Relaxed structures from a DFT study of these cases:
- B in place of one Ni atom 0.7 Å below the Si-terminated NiSi2(111) surface
- B in place of one Ni atom 3.8 Å below the Si-terminated NiSi2(111) surface

They can include metastable forms, forms that only their symmetry keeps from distorting, and reference structures, such as a clean host or a free molecule. Many lattices were held, and may come from another functional. Learned potentials proposed many of the starting structures, and made any amorphous part.

A slab (1 B, 15 Ni and 32 Si atoms), relaxed in rev-vdW-DF2 with the first 16 atoms held:
48
Lattice="7.6835 0 0 -3.8417 6.6541 0 0 0 24.5" pbc="T T F"
Si 0 2.218 5.5
Si 3.842 2.218 5.5
Si -1.921 5.545 5.5
Si 1.921 5.545 5.5
Ni 1.921 1.109 6.284
Ni 5.763 1.109 6.284
Ni 0 4.436 6.284
Ni 3.842 4.436 6.284
Si 0 0 7.068
Si 3.842 0 7.068
Si -1.921 3.327 7.068
Si 1.921 3.327 7.068
Si 1.921 1.109 8.637
Si 5.763 1.109 8.637
Si 0 4.436 8.637
Si 3.842 4.436 8.637
Ni 0 0 9.439
Ni -1.92 3.328 9.417
Ni 1.92 3.327 9.418
Ni 0 6.653 9.418
Si 0 2.223 10.228
Si 3.842 2.218 10.215
Si -1.916 5.542 10.228
Si 1.917 5.543 10.228
Si 0.001 0 11.799
Si -1.919 3.328 11.773
Si 1.921 3.328 11.773
Si 0.001 6.653 11.773
Ni 0.001 2.231 12.576
Ni 3.842 2.218 12.551
Ni -1.909 5.539 12.576
Ni 1.912 5.539 12.576
Si 1.926 1.111 13.331
Si 5.759 1.112 13.331
Si 0.002 4.436 13.345
Si 3.843 4.431 13.332
Si 3.844 2.219 14.943
Si 0.002 2.234 14.951
Si -1.904 5.537 14.951
Si 1.91 5.537 14.952
B 0.004 4.436 15.463
Ni 1.923 1.109 15.629
Ni 5.766 1.109 15.63
Ni 3.845 4.438 15.631
Si -1.883 3.348 16.443
Si 1.89 3.347 16.443
Si 0.003 6.615 16.442
Si 0.003 0.001 16.474

A slab (1 B, 15 Ni and 32 Si atoms), relaxed in rev-vdW-DF2 with the first 16 atoms held:
48
Lattice="7.6835 0 0 -3.8417 6.6541 0 0 0 24.5" pbc="T T F"
Si 0 2.218 5.5
Si 3.842 2.218 5.5
Si -1.921 5.545 5.5
Si 1.921 5.545 5.5
Ni 1.921 1.109 6.284
Ni 5.763 1.109 6.284
Ni 0 4.436 6.284
Ni 3.842 4.436 6.284
Si 0 0 7.068
Si 3.842 0 7.068
Si -1.921 3.327 7.068
Si 1.921 3.327 7.068
Si 1.921 1.109 8.637
Si 5.763 1.109 8.637
Si 0 4.436 8.637
Si 3.842 4.436 8.637
Ni 1.921 3.327 9.405
Ni -1.921 3.352 9.45
Ni -0.022 6.641 9.449
Ni -3.819 6.64 9.45
Si 0.002 2.219 10.205
Si 3.84 2.219 10.204
Si 1.921 5.542 10.205
Si -1.92 5.545 10.291
Si 1.919 3.327 11.746
Si -1.922 3.344 11.788
Si -3.826 6.644 11.789
Si -0.016 6.645 11.788
Ni -0.004 2.216 12.549
Ni 3.844 2.215 12.548
B -1.912 5.537 12.544
Ni 1.921 5.55 12.549
Si 1.921 1.091 13.292
Si -0.008 4.442 13.296
Si 3.853 4.443 13.292
Si 5.762 1.109 13.377
Si -1.922 5.543 14.826
Si -0.006 2.214 14.939
Si 3.846 2.214 14.937
Si 1.919 5.55 14.939
Ni 1.92 1.078 15.572
Ni -0.027 4.449 15.574
Ni 3.866 4.449 15.572
Ni 5.762 1.108 15.689
Si -3.836 6.649 16.348
Si -0.007 6.65 16.35
Si -1.922 3.334 16.351
Si 1.921 3.326 16.356
